Relaxed structures from a DFT study of these cases:
- a 2-atom Al cluster on bare θ-TaN(0001), ending in Ta
- a single Al adatom on bare θ-TaN(0001), ending in Ta
- a 3-atom Al cluster on bare θ-TaN(0001), ending in Ta
- a 4-atom Al cluster on bare θ-TaN(0001), ending in Ta
- a 5-atom Al cluster on bare θ-TaN(0001), ending in Ta
- a 6-atom Al cluster on bare θ-TaN(0001), ending in Ta

They can include metastable forms and reference structures, such as a clean host or a free molecule. Learned potentials proposed many of the starting structures, and made any amorphous part.

A slab (AlN36Ta48), relaxed in PBEsol with the first 36 atoms held:
85
Lattice="10.1499 0 0 -5.0749 8.79 0 0 0 27.1" pbc="T T F"
Ta 0 0 2
Ta 5.075 0 2
Ta 2.537 1.465 2
Ta 7.612 1.465 2
Ta 0 2.93 2
Ta 5.075 2.93 2
Ta -2.538 4.395 2
Ta 2.537 4.395 2
Ta 0 5.86 2
Ta 5.075 5.86 2
Ta -2.538 7.325 2
Ta 2.537 7.325 2
N 3.383 0 3.44
N 8.458 0 3.44
N 0.846 1.465 3.44
N 5.921 1.465 3.44
N -1.692 2.93 3.44
N 3.383 2.93 3.44
N 0.846 4.395 3.44
N 5.921 4.395 3.44
N -1.692 5.86 3.44
N 3.383 5.86 3.44
N -4.229 7.325 3.44
N 0.846 7.325 3.44
Ta 0 0 4.88
Ta 5.075 0 4.88
Ta 2.537 1.465 4.88
Ta 7.612 1.465 4.88
Ta 0 2.93 4.88
Ta 5.075 2.93 4.88
Ta -2.538 4.395 4.88
Ta 2.537 4.395 4.88
Ta 0 5.86 4.88
Ta 5.075 5.86 4.88
Ta -2.538 7.325 4.88
Ta 2.537 7.325 4.88
N 3.384 -0.001 6.319
N 8.458 -0.001 6.319
N 0.846 1.465 6.319
N 5.92 1.465 6.319
N -1.692 2.93 6.319
N 3.383 2.93 6.319
N 0.845 4.396 6.318
N 5.921 4.395 6.319
N -1.691 5.861 6.319
N 3.383 5.861 6.319
N -4.229 7.325 6.318
N 0.845 7.325 6.319
Ta 0 0.001 7.756
Ta 5.074 -0.001 7.758
Ta 2.537 1.466 7.758
Ta 7.613 1.464 7.756
Ta -0.001 2.93 7.756
Ta 5.074 2.931 7.756
Ta -2.538 4.394 7.758
Ta 2.538 4.396 7.756
Ta -0.001 5.861 7.758
Ta 5.075 5.859 7.756
Ta -2.537 7.325 7.758
Ta 2.538 7.325 7.758
N 3.378 0.009 9.172
N 8.463 0 9.168
N 0.844 1.47 9.168
N 5.928 1.478 9.158
N 3.38 2.934 9.168
N 8.455 2.926 9.168
N 0.853 4.383 9.158
N 5.919 4.391 9.168
N -1.697 5.851 9.172
N 3.388 5.861 9.168
N 0.856 7.325 9.172
N 5.906 7.326 9.158
Ta 5.098 0.04 10.617
Ta 2.535 1.469 10.624
Ta 7.612 1.474 10.619
Ta 0.007 2.926 10.619
Ta 5.082 2.934 10.619
Ta 2.537 4.387 10.619
Ta 7.61 4.392 10.624
Ta 0.023 5.82 10.616
Ta 5.068 5.865 10.619
Ta -2.583 7.325 10.616
Ta 2.542 7.325 10.624
Ta 5.068 8.786 10.619
Al -0.846 7.325 12.668

A slab (AlN36Ta48), relaxed in PBEsol with the first 36 atoms held:
85
Lattice="10.1499 0 0 -5.0749 8.79 0 0 0 27.1" pbc="T T F"
Ta 0 0 2
Ta 5.075 0 2
Ta 2.537 1.465 2
Ta 7.612 1.465 2
Ta 0 2.93 2
Ta 5.075 2.93 2
Ta -2.538 4.395 2
Ta 2.537 4.395 2
Ta 0 5.86 2
Ta 5.075 5.86 2
Ta -2.538 7.325 2
Ta 2.537 7.325 2
N 3.383 0 3.44
N 8.458 0 3.44
N 0.846 1.465 3.44
N 5.921 1.465 3.44
N -1.692 2.93 3.44
N 3.383 2.93 3.44
N 0.846 4.395 3.44
N 5.921 4.395 3.44
N -1.692 5.86 3.44
N 3.383 5.86 3.44
N -4.229 7.325 3.44
N 0.846 7.325 3.44
Ta 0 0 4.88
Ta 5.075 0 4.88
Ta 2.537 1.465 4.88
Ta 7.612 1.465 4.88
Ta 0 2.93 4.88
Ta 5.075 2.93 4.88
Ta -2.538 4.395 4.88
Ta 2.537 4.395 4.88
Ta 0 5.86 4.88
Ta 5.075 5.86 4.88
Ta -2.538 7.325 4.88
Ta 2.537 7.325 4.88
N 3.385 0 6.315
N 8.458 0 6.319
N 0.846 1.464 6.316
N 5.921 1.465 6.316
N 3.383 2.93 6.316
N 8.457 2.93 6.316
N 0.844 4.393 6.315
N 5.919 4.397 6.315
N -1.692 5.86 6.316
N 3.382 5.861 6.316
N -4.229 7.326 6.316
N 0.846 7.325 6.316
Ta 0.001 0 7.76
Ta 5.076 0 7.758
Ta 2.539 1.464 7.755
Ta 7.612 1.466 7.76
Ta -0.001 2.929 7.758
Ta 5.074 2.932 7.755
Ta -2.539 4.396 7.755
Ta 2.536 4.394 7.755
Ta -0.001 5.859 7.755
Ta 5.074 5.861 7.758
Ta -2.536 7.325 7.755
Ta 2.537 7.324 7.76
N 3.396 0 9.166
N 8.458 0 9.172
N 0.857 1.473 9.16
N 5.908 1.471 9.159
N -1.69 2.944 9.159
N 3.383 2.93 9.158
N 0.839 4.384 9.166
N 5.914 4.406 9.166
N 3.385 5.846 9.159
N -1.692 5.86 9.158
N -4.218 7.317 9.16
N 0.833 7.319 9.16
Ta 0.025 -0.001 10.621
Ta 5.107 0 10.633
Ta 2.565 1.46 10.615
Ta 7.599 1.487 10.62
Ta -0.016 2.902 10.633
Ta 5.065 2.956 10.615
Ta 2.52 4.374 10.615
Ta 7.595 4.417 10.615
Ta -0.01 5.834 10.615
Ta 5.059 5.887 10.633
Ta -2.51 7.33 10.615
Ta 2.526 7.305 10.62
Al 8.456 0.006 12.687

A slab (AlN36Ta48, net moment 6 μB), relaxed in r2SCAN+rVV10 with the first 36 atoms held:
85
Lattice="10.1499 0 0 -5.0749 8.79 0 0 0 27.1" pbc="T T F"
Ta 0 0 2
Ta 5.075 0 2
Ta 2.537 1.465 2
Ta 7.612 1.465 2
Ta 0 2.93 2
Ta 5.075 2.93 2
Ta -2.538 4.395 2
Ta 2.537 4.395 2
Ta 0 5.86 2
Ta 5.075 5.86 2
Ta -2.538 7.325 2
Ta 2.537 7.325 2
N 3.383 0 3.44
N 8.458 0 3.44
N 0.846 1.465 3.44
N 5.921 1.465 3.44
N -1.692 2.93 3.44
N 3.383 2.93 3.44
N 0.846 4.395 3.44
N 5.921 4.395 3.44
N -1.692 5.86 3.44
N 3.383 5.86 3.44
N -4.229 7.325 3.44
N 0.846 7.325 3.44
Ta 0 0 4.88
Ta 5.075 0 4.88
Ta 2.537 1.465 4.88
Ta 7.612 1.465 4.88
Ta 0 2.93 4.88
Ta 5.075 2.93 4.88
Ta -2.538 4.395 4.88
Ta 2.537 4.395 4.88
Ta 0 5.86 4.88
Ta 5.075 5.86 4.88
Ta -2.538 7.325 4.88
Ta 2.537 7.325 4.88
N 3.384 -0.001 6.324
N 8.458 0 6.324
N 0.846 1.465 6.324
N 5.92 1.465 6.324
N -1.692 2.93 6.324
N 3.383 2.93 6.324
N 0.845 4.395 6.324
N 5.921 4.395 6.324
N -1.692 5.861 6.324
N 3.383 5.861 6.324
N -4.229 7.325 6.324
N 0.845 7.325 6.324
Ta 0 0.001 7.767
Ta 2.537 1.466 7.77
Ta 7.613 1.464 7.767
Ta -0.001 2.93 7.767
Ta 5.074 2.93 7.767
Ta -2.538 4.394 7.77
Ta 2.538 4.396 7.767
Ta -0.001 5.861 7.769
Ta 5.075 5.859 7.767
Ta -2.536 7.325 7.769
Ta 2.538 7.325 7.769
Ta -0.001 8.789 7.769
N 3.378 0.009 9.188
N 8.462 0 9.184
N 0.844 1.469 9.184
N 5.928 1.478 9.175
N 3.381 2.934 9.184
N 8.456 2.926 9.184
N 0.853 4.383 9.175
N 5.918 4.391 9.184
N -1.697 5.851 9.187
N 3.388 5.86 9.184
N 0.856 7.325 9.188
N 5.906 7.325 9.175
Ta 5.098 0.041 10.644
Ta 7.612 1.475 10.649
Ta 0.009 2.925 10.649
Ta 5.084 2.935 10.649
Ta 2.537 4.385 10.649
Ta 0.023 5.819 10.644
Ta 5.066 5.865 10.649
Ta -2.585 7.325 10.644
Ta 5.066 8.785 10.649
Ta 2.535 1.469 10.652
Ta 7.61 4.391 10.652
Ta 2.542 7.325 10.652
Al -0.846 7.325 12.695

A slab (AlN36Ta48), relaxed in RPBE with the first 36 atoms held:
85
Lattice="10.1499 0 0 -5.0749 8.79 0 0 0 27.1" pbc="T T F"
Ta 0 0 2
Ta 5.075 0 2
Ta 2.537 1.465 2
Ta 7.612 1.465 2
Ta 0 2.93 2
Ta 5.075 2.93 2
Ta -2.538 4.395 2
Ta 2.537 4.395 2
Ta 0 5.86 2
Ta 5.075 5.86 2
Ta -2.538 7.325 2
Ta 2.537 7.325 2
N 3.383 0 3.44
N 8.458 0 3.44
N 0.846 1.465 3.44
N 5.921 1.465 3.44
N -1.692 2.93 3.44
N 3.383 2.93 3.44
N 0.846 4.395 3.44
N 5.921 4.395 3.44
N -1.692 5.86 3.44
N 3.383 5.86 3.44
N -4.229 7.325 3.44
N 0.846 7.325 3.44
Ta 0 0 4.88
Ta 5.075 0 4.88
Ta 2.537 1.465 4.88
Ta 7.612 1.465 4.88
Ta 0 2.93 4.88
Ta 5.075 2.93 4.88
Ta -2.538 4.395 4.88
Ta 2.537 4.395 4.88
Ta 0 5.86 4.88
Ta 5.075 5.86 4.88
Ta -2.538 7.325 4.88
Ta 2.537 7.325 4.88
N 8.458 -0.001 6.347
N 0.846 1.465 6.347
N 5.92 1.464 6.346
N -1.692 2.93 6.347
N 3.383 2.93 6.347
N 0.845 4.396 6.346
N 5.921 4.395 6.347
N -1.691 5.861 6.347
N 3.383 5.861 6.347
N -4.229 7.325 6.346
N 0.845 7.325 6.347
N -1.691 8.789 6.347
Ta 0 0.001 7.811
Ta 2.537 1.466 7.813
Ta 7.613 1.464 7.811
Ta -0.001 2.93 7.811
Ta 5.074 2.93 7.811
Ta 2.538 4.396 7.811
Ta 7.612 4.394 7.813
Ta -0.001 5.861 7.813
Ta 5.075 5.859 7.811
Ta -2.536 7.325 7.813
Ta 2.538 7.325 7.813
Ta -0.001 8.789 7.813
N 5.927 1.475 9.244
N 0.852 4.384 9.244
N 5.908 7.325 9.244
N 3.378 0.008 9.254
N 8.463 -0.001 9.252
N 0.844 1.469 9.252
N 3.38 2.934 9.252
N 8.455 2.926 9.252
N 5.919 4.391 9.252
N -1.697 5.852 9.254
N 3.388 5.861 9.252
N 0.855 7.325 9.254
Ta 5.096 0.036 10.731
Ta 2.535 1.469 10.736
Ta 7.612 1.474 10.733
Ta 0.007 2.925 10.733
Ta 5.082 2.934 10.733
Ta 2.538 4.386 10.733
Ta 7.61 4.391 10.736
Ta 0.021 5.824 10.731
Ta 5.067 5.864 10.733
Ta -2.58 7.325 10.731
Ta 2.542 7.325 10.736
Ta 5.067 8.786 10.733
Al -0.846 7.325 12.841

A slab (Al2N36Ta48), relaxed in PBEsol with the first 36 atoms held:
86
Lattice="10.1499 0 0 -5.0749 8.79 0 0 0 27.1" pbc="T T F"
Ta 0 0 2
Ta 5.075 0 2
Ta 2.537 1.465 2
Ta 7.612 1.465 2
Ta 0 2.93 2
Ta 5.075 2.93 2
Ta -2.538 4.395 2
Ta 2.537 4.395 2
Ta 0 5.86 2
Ta 5.075 5.86 2
Ta -2.538 7.325 2
Ta 2.537 7.325 2
N 3.383 0 3.44
N 8.458 0 3.44
N 0.846 1.465 3.44
N 5.921 1.465 3.44
N -1.692 2.93 3.44
N 3.383 2.93 3.44
N 0.846 4.395 3.44
N 5.921 4.395 3.44
N -1.692 5.86 3.44
N 3.383 5.86 3.44
N -4.229 7.325 3.44
N 0.846 7.325 3.44
Ta 0 0 4.88
Ta 5.075 0 4.88
Ta 2.537 1.465 4.88
Ta 7.612 1.465 4.88
Ta 0 2.93 4.88
Ta 5.075 2.93 4.88
Ta -2.538 4.395 4.88
Ta 2.537 4.395 4.88
Ta 0 5.86 4.88
Ta 5.075 5.86 4.88
Ta -2.538 7.325 4.88
Ta 2.537 7.325 4.88
N 3.383 0 6.316
N 8.458 0 6.319
N 0.847 1.464 6.317
N 5.923 1.464 6.316
N -1.69 2.929 6.318
N 3.381 2.931 6.316
N 0.845 4.395 6.319
N 5.922 4.397 6.314
N -1.692 5.859 6.316
N 3.381 5.861 6.318
N 0.845 7.326 6.317
N 5.919 7.324 6.316
Ta 5.076 2.932 7.749
Ta 2.535 1.466 7.758
Ta 7.616 1.463 7.761
Ta 0.002 2.929 7.761
Ta -2.535 4.395 7.755
Ta 2.533 4.397 7.761
Ta -0.001 5.86 7.757
Ta 5.074 5.862 7.755
Ta -2.539 7.323 7.754
Ta 2.535 7.327 7.761
Ta -5.075 8.789 7.757
Ta 0.002 8.789 7.758
N 5.931 4.413 9.14
N 0.849 1.459 9.17
N 5.928 1.464 9.158
N -1.679 2.934 9.168
N 3.379 2.936 9.158
N 0.834 4.395 9.167
N -1.695 5.852 9.165
N 3.38 5.874 9.168
N 0.839 7.324 9.17
N 5.915 7.318 9.166
N -1.697 8.782 9.151
N 3.389 8.78 9.167
Ta 5.05 0.013 10.622
Ta 2.561 1.45 10.623
Ta 7.628 1.473 10.628
Ta 0.02 2.916 10.636
Ta 5.098 2.97 10.582
Ta 2.537 4.413 10.628
Ta 7.622 4.375 10.625
Ta -0.022 5.85 10.616
Ta 5.053 5.858 10.625
Ta -2.545 7.313 10.611
Ta 2.515 7.336 10.637
Ta 5.077 8.767 10.616
Al 5.904 1.658 12.778
Al 3.559 3.015 12.778

A slab (Al2N36Ta48, net moment 5.8 μB), relaxed in r2SCAN+rVV10 with the first 36 atoms held:
86
Lattice="10.1499 0 0 -5.0749 8.79 0 0 0 27.1" pbc="T T F"
Ta 0 0 2
Ta 5.075 0 2
Ta 2.537 1.465 2
Ta 7.612 1.465 2
Ta 0 2.93 2
Ta 5.075 2.93 2
Ta -2.538 4.395 2
Ta 2.537 4.395 2
Ta 0 5.86 2
Ta 5.075 5.86 2
Ta -2.538 7.325 2
Ta 2.537 7.325 2
N 3.383 0 3.44
N 8.458 0 3.44
N 0.846 1.465 3.44
N 5.921 1.465 3.44
N -1.692 2.93 3.44
N 3.383 2.93 3.44
N 0.846 4.395 3.44
N 5.921 4.395 3.44
N -1.692 5.86 3.44
N 3.383 5.86 3.44
N -4.229 7.325 3.44
N 0.846 7.325 3.44
Ta 0 0 4.88
Ta 5.075 0 4.88
Ta 2.537 1.465 4.88
Ta 7.612 1.465 4.88
Ta 0 2.93 4.88
Ta 5.075 2.93 4.88
Ta -2.538 4.395 4.88
Ta 2.537 4.395 4.88
Ta 0 5.86 4.88
Ta 5.075 5.86 4.88
Ta -2.538 7.325 4.88
Ta 2.537 7.325 4.88
N 3.383 0 6.323
N 8.459 -0.001 6.324
N 0.847 1.464 6.323
N 5.923 1.463 6.321
N -1.69 2.929 6.323
N 3.381 2.931 6.321
N 0.845 4.395 6.324
N 5.922 4.397 6.32
N -1.692 5.859 6.322
N 3.381 5.862 6.323
N 0.845 7.326 6.323
N 5.92 7.324 6.322
Ta 5.076 -0.001 7.77
Ta 2.536 1.465 7.77
Ta 7.617 1.462 7.771
Ta 0.002 2.929 7.772
Ta 5.075 2.931 7.758
Ta -2.536 4.396 7.767
Ta 2.533 4.398 7.771
Ta -0.002 5.861 7.769
Ta 5.074 5.862 7.767
Ta -2.539 7.323 7.767
Ta 2.535 7.326 7.772
Ta -5.074 8.789 7.769
N 0.851 1.459 9.188
N 5.928 1.462 9.172
N -1.679 2.934 9.185
N 3.377 2.935 9.172
N 0.831 4.396 9.182
N 5.929 4.41 9.156
N -1.695 5.853 9.185
N 3.381 5.873 9.185
N 0.837 7.326 9.187
N 5.916 7.318 9.185
N -1.695 8.784 9.172
N 3.391 8.779 9.182
Ta 7.633 1.466 10.649
Ta 5.093 2.963 10.601
Ta 2.528 4.413 10.649
Ta -0.027 5.857 10.648
Ta -2.546 7.311 10.644
Ta 5.086 8.766 10.649
Ta 5.057 0.012 10.656
Ta 2.557 1.456 10.656
Ta 0.025 2.92 10.667
Ta 7.617 4.372 10.657
Ta 5.052 5.853 10.657
Ta 2.516 7.341 10.666
Al 5.959 1.737 12.809
Al 3.598 3.105 12.81

A slab (Al2N36Ta48), relaxed in RPBE with the first 36 atoms held:
86
Lattice="10.1499 0 0 -5.0749 8.79 0 0 0 27.1" pbc="T T F"
Ta 0 0 2
Ta 5.075 0 2
Ta 2.537 1.465 2
Ta 7.612 1.465 2
Ta 0 2.93 2
Ta 5.075 2.93 2
Ta -2.538 4.395 2
Ta 2.537 4.395 2
Ta 0 5.86 2
Ta 5.075 5.86 2
Ta -2.538 7.325 2
Ta 2.537 7.325 2
N 3.383 0 3.44
N 8.458 0 3.44
N 0.846 1.465 3.44
N 5.921 1.465 3.44
N -1.692 2.93 3.44
N 3.383 2.93 3.44
N 0.846 4.395 3.44
N 5.921 4.395 3.44
N -1.692 5.86 3.44
N 3.383 5.86 3.44
N -4.229 7.325 3.44
N 0.846 7.325 3.44
Ta 0 0 4.88
Ta 5.075 0 4.88
Ta 2.537 1.465 4.88
Ta 7.612 1.465 4.88
Ta 0 2.93 4.88
Ta 5.075 2.93 4.88
Ta -2.538 4.395 4.88
Ta 2.537 4.395 4.88
Ta 0 5.86 4.88
Ta 5.075 5.86 4.88
Ta -2.538 7.325 4.88
Ta 2.537 7.325 4.88
N 3.383 0 6.345
N 8.458 0 6.347
N 0.847 1.465 6.345
N 5.923 1.464 6.344
N -1.69 2.929 6.346
N 3.381 2.931 6.344
N 0.845 4.395 6.347
N 5.922 4.397 6.342
N -1.692 5.859 6.344
N 3.381 5.861 6.346
N 0.845 7.326 6.345
N 5.92 7.325 6.344
Ta 0 -0.001 7.812
Ta 2.536 1.466 7.813
Ta 7.616 1.463 7.816
Ta 0.002 2.929 7.816
Ta 5.075 2.931 7.803
Ta -2.536 4.395 7.81
Ta 2.533 4.397 7.816
Ta -0.001 5.86 7.812
Ta 5.074 5.862 7.81
Ta -2.538 7.324 7.809
Ta 2.535 7.326 7.816
Ta 0.001 8.789 7.813
N 5.928 1.464 9.241
N 3.379 2.936 9.241
N 5.929 4.41 9.223
N -1.696 8.783 9.237
N 0.85 1.46 9.255
N -1.68 2.933 9.253
N 0.835 4.395 9.251
N -1.695 5.852 9.25
N 3.38 5.872 9.253
N 0.839 7.326 9.255
N 5.915 7.318 9.25
N 3.389 8.781 9.251
Ta 5.052 0.014 10.739
Ta 2.561 1.452 10.739
Ta 7.627 1.472 10.742
Ta 5.095 2.964 10.689
Ta 2.536 4.412 10.743
Ta 7.621 4.374 10.739
Ta -0.023 5.852 10.729
Ta 5.052 5.857 10.74
Ta -2.545 7.312 10.725
Ta 5.079 8.766 10.729
Ta 0.02 2.917 10.751
Ta 2.517 7.336 10.75
Al 5.925 1.677 12.952
Al 3.565 3.039 12.952

A slab (Al3N36Ta48), relaxed in PBEsol with the first 36 atoms held:
87
Lattice="10.1499 0 0 -5.0749 8.79 0 0 0 27.1" pbc="T T F"
Ta 0 0 2
Ta 5.075 0 2
Ta 2.537 1.465 2
Ta 7.612 1.465 2
Ta 0 2.93 2
Ta 5.075 2.93 2
Ta -2.538 4.395 2
Ta 2.537 4.395 2
Ta 0 5.86 2
Ta 5.075 5.86 2
Ta -2.538 7.325 2
Ta 2.537 7.325 2
N 3.383 0 3.44
N 8.458 0 3.44
N 0.846 1.465 3.44
N 5.921 1.465 3.44
N -1.692 2.93 3.44
N 3.383 2.93 3.44
N 0.846 4.395 3.44
N 5.921 4.395 3.44
N -1.692 5.86 3.44
N 3.383 5.86 3.44
N -4.229 7.325 3.44
N 0.846 7.325 3.44
Ta 0 0 4.88
Ta 5.075 0 4.88
Ta 2.537 1.465 4.88
Ta 7.612 1.465 4.88
Ta 0 2.93 4.88
Ta 5.075 2.93 4.88
Ta -2.538 4.395 4.88
Ta 2.537 4.395 4.88
Ta 0 5.86 4.88
Ta 5.075 5.86 4.88
Ta -2.538 7.325 4.88
Ta 2.537 7.325 4.88
N 3.384 0 6.317
N 8.458 0 6.315
N 0.845 1.466 6.317
N 5.921 1.464 6.317
N -1.691 2.93 6.317
N 3.383 2.93 6.314
N 0.845 4.395 6.317
N 5.92 4.395 6.317
N -1.692 5.86 6.315
N 3.384 5.86 6.317
N -4.229 7.325 6.317
N 0.846 7.326 6.317
Ta 5.073 0 7.761
Ta 10.145 0 7.757
Ta 2.539 1.469 7.757
Ta 7.612 1.466 7.755
Ta 0.001 2.929 7.761
Ta 5.076 2.93 7.755
Ta -2.538 4.394 7.755
Ta 2.537 4.396 7.755
Ta 0.001 5.86 7.755
Ta 5.076 5.862 7.761
Ta -2.535 7.321 7.757
Ta 2.537 7.324 7.755
N 3.383 0 9.161
N 8.44 0 9.155
N 0.846 1.465 9.161
N 5.929 1.473 9.166
N 3.392 2.946 9.155
N 8.447 2.933 9.166
N 0.849 4.406 9.166
N 5.924 4.385 9.165
N -1.683 5.845 9.155
N 3.373 5.858 9.165
N -4.229 7.326 9.16
N 0.853 7.317 9.166
Ta 5.094 0 10.627
Ta 10.12 0 10.612
Ta 2.553 1.492 10.612
Ta 7.613 1.475 10.621
Ta -0.01 2.946 10.627
Ta 5.085 2.925 10.62
Ta 2.528 4.401 10.62
Ta 7.602 4.39 10.62
Ta 5.065 5.844 10.627
Ta 0.007 5.866 10.621
Ta -2.523 7.299 10.612
Ta 2.538 7.314 10.62
Al 3.243 0.002 12.795
Al 0.917 1.344 12.795
Al -4.157 7.449 12.796

A slab (Al3N36Ta48), relaxed in PBEsol with the first 36 atoms held:
87
Lattice="10.1499 0 0 -5.0749 8.79 0 0 0 27.1" pbc="T T F"
Ta 0 0 2
Ta 5.075 0 2
Ta 2.537 1.465 2
Ta 7.612 1.465 2
Ta 0 2.93 2
Ta 5.075 2.93 2
Ta -2.538 4.395 2
Ta 2.537 4.395 2
Ta 0 5.86 2
Ta 5.075 5.86 2
Ta -2.538 7.325 2
Ta 2.537 7.325 2
N 3.383 0 3.44
N 8.458 0 3.44
N 0.846 1.465 3.44
N 5.921 1.465 3.44
N -1.692 2.93 3.44
N 3.383 2.93 3.44
N 0.846 4.395 3.44
N 5.921 4.395 3.44
N -1.692 5.86 3.44
N 3.383 5.86 3.44
N -4.229 7.325 3.44
N 0.846 7.325 3.44
Ta 0 0 4.88
Ta 5.075 0 4.88
Ta 2.537 1.465 4.88
Ta 7.612 1.465 4.88
Ta 0 2.93 4.88
Ta 5.075 2.93 4.88
Ta -2.538 4.395 4.88
Ta 2.537 4.395 4.88
Ta 0 5.86 4.88
Ta 5.075 5.86 4.88
Ta -2.538 7.325 4.88
Ta 2.537 7.325 4.88
N 3.383 -0.001 6.317
N 8.459 0 6.319
N 0.847 1.463 6.317
N 5.922 1.465 6.314
N -1.691 2.929 6.317
N 3.38 2.93 6.314
N 0.844 4.394 6.317
N 5.921 4.399 6.314
N -1.691 5.859 6.316
N 3.382 5.862 6.318
N -4.229 7.325 6.317
N 0.846 7.325 6.317
Ta 5.074 2.932 7.744
Ta 2.536 1.463 7.758
Ta 7.615 1.464 7.758
Ta 0 2.928 7.758
Ta -2.536 4.396 7.755
Ta 2.532 4.397 7.756
Ta -0.002 5.859 7.758
Ta 5.074 5.867 7.759
Ta -2.537 7.323 7.756
Ta 2.538 7.329 7.763
Ta -5.073 8.789 7.761
Ta 0.002 8.789 7.757
N 3.369 2.933 9.144
N 5.93 4.413 9.136
N 8.472 0.005 9.164
N 0.85 1.454 9.176
N 5.924 1.466 9.162
N -1.684 2.933 9.166
N 0.827 4.39 9.156
N -1.688 5.852 9.173
N 3.378 5.869 9.172
N -4.225 7.324 9.173
N 0.833 7.32 9.165
N -1.691 8.784 9.158
Ta 5.067 0.004 10.619
Ta 2.549 1.46 10.633
Ta 7.621 1.474 10.621
Ta 0 2.894 10.626
Ta 5.073 2.982 10.561
Ta 2.506 4.392 10.614
Ta 7.616 4.386 10.627
Ta 0.002 5.848 10.628
Ta 5.067 5.859 10.635
Ta -2.504 7.318 10.613
Ta 2.516 7.344 10.634
Ta -5.065 8.774 10.638
Al 5.9 1.768 12.76
Al 3.144 5.877 12.805
Al 3.672 3.305 12.864

A slab (Al3N36Ta48), relaxed in PBEsol with the first 36 atoms held:
87
Lattice="10.1499 0 0 -5.0749 8.79 0 0 0 27.1" pbc="T T F"
Ta 0 0 2
Ta 5.075 0 2
Ta 2.537 1.465 2
Ta 7.612 1.465 2
Ta 0 2.93 2
Ta 5.075 2.93 2
Ta -2.538 4.395 2
Ta 2.537 4.395 2
Ta 0 5.86 2
Ta 5.075 5.86 2
Ta -2.538 7.325 2
Ta 2.537 7.325 2
N 3.383 0 3.44
N 8.458 0 3.44
N 0.846 1.465 3.44
N 5.921 1.465 3.44
N -1.692 2.93 3.44
N 3.383 2.93 3.44
N 0.846 4.395 3.44
N 5.921 4.395 3.44
N -1.692 5.86 3.44
N 3.383 5.86 3.44
N -4.229 7.325 3.44
N 0.846 7.325 3.44
Ta 0 0 4.88
Ta 5.075 0 4.88
Ta 2.537 1.465 4.88
Ta 7.612 1.465 4.88
Ta 0 2.93 4.88
Ta 5.075 2.93 4.88
Ta -2.538 4.395 4.88
Ta 2.537 4.395 4.88
Ta 0 5.86 4.88
Ta 5.075 5.86 4.88
Ta -2.538 7.325 4.88
Ta 2.537 7.325 4.88
N 3.384 -0.001 6.319
N 0.846 1.464 6.32
N 5.919 1.463 6.314
N -1.689 2.931 6.314
N 3.38 2.929 6.318
N 0.846 4.394 6.319
N 5.921 4.395 6.311
N -1.69 5.862 6.318
N 3.379 5.862 6.317
N -4.229 7.33 6.317
N 0.847 7.324 6.32
N 3.385 8.787 6.319
Ta 7.612 1.466 7.747
Ta 5.071 2.928 7.747
Ta -2.533 4.397 7.748
Ta 5.074 5.861 7.744
Ta 0 0.002 7.766
Ta 2.535 1.463 7.762
Ta 0.003 2.93 7.76
Ta 2.536 4.396 7.761
Ta 0.003 5.861 7.762
Ta -2.538 7.327 7.761
Ta 2.536 7.326 7.766
Ta -0.002 8.788 7.76
N 5.893 1.466 9.146
N -1.678 2.955 9.146
N 5.934 4.372 9.136
N 8.454 0.007 9.178
N 0.848 1.47 9.174
N 3.379 2.926 9.167
N 0.849 4.389 9.179
N -1.686 5.862 9.167
N 3.377 5.857 9.169
N -4.223 7.33 9.169
N 0.84 7.326 9.174
N -1.688 8.785 9.179
Ta 5.096 5.823 10.545
Ta 5.089 0.002 10.639
Ta 2.545 1.468 10.628
Ta 7.587 1.51 10.559
Ta -0.008 2.919 10.639
Ta 5.077 2.939 10.614
Ta 2.537 4.382 10.632
Ta 7.603 4.398 10.616
Ta -0.007 5.855 10.628
Ta -2.526 7.32 10.632
Ta -0.006 0.015 10.655
Ta 2.527 7.336 10.653
Al 8.202 0.411 12.83
Al 4.482 6.878 12.825
Al 3.791 8.025 15.069
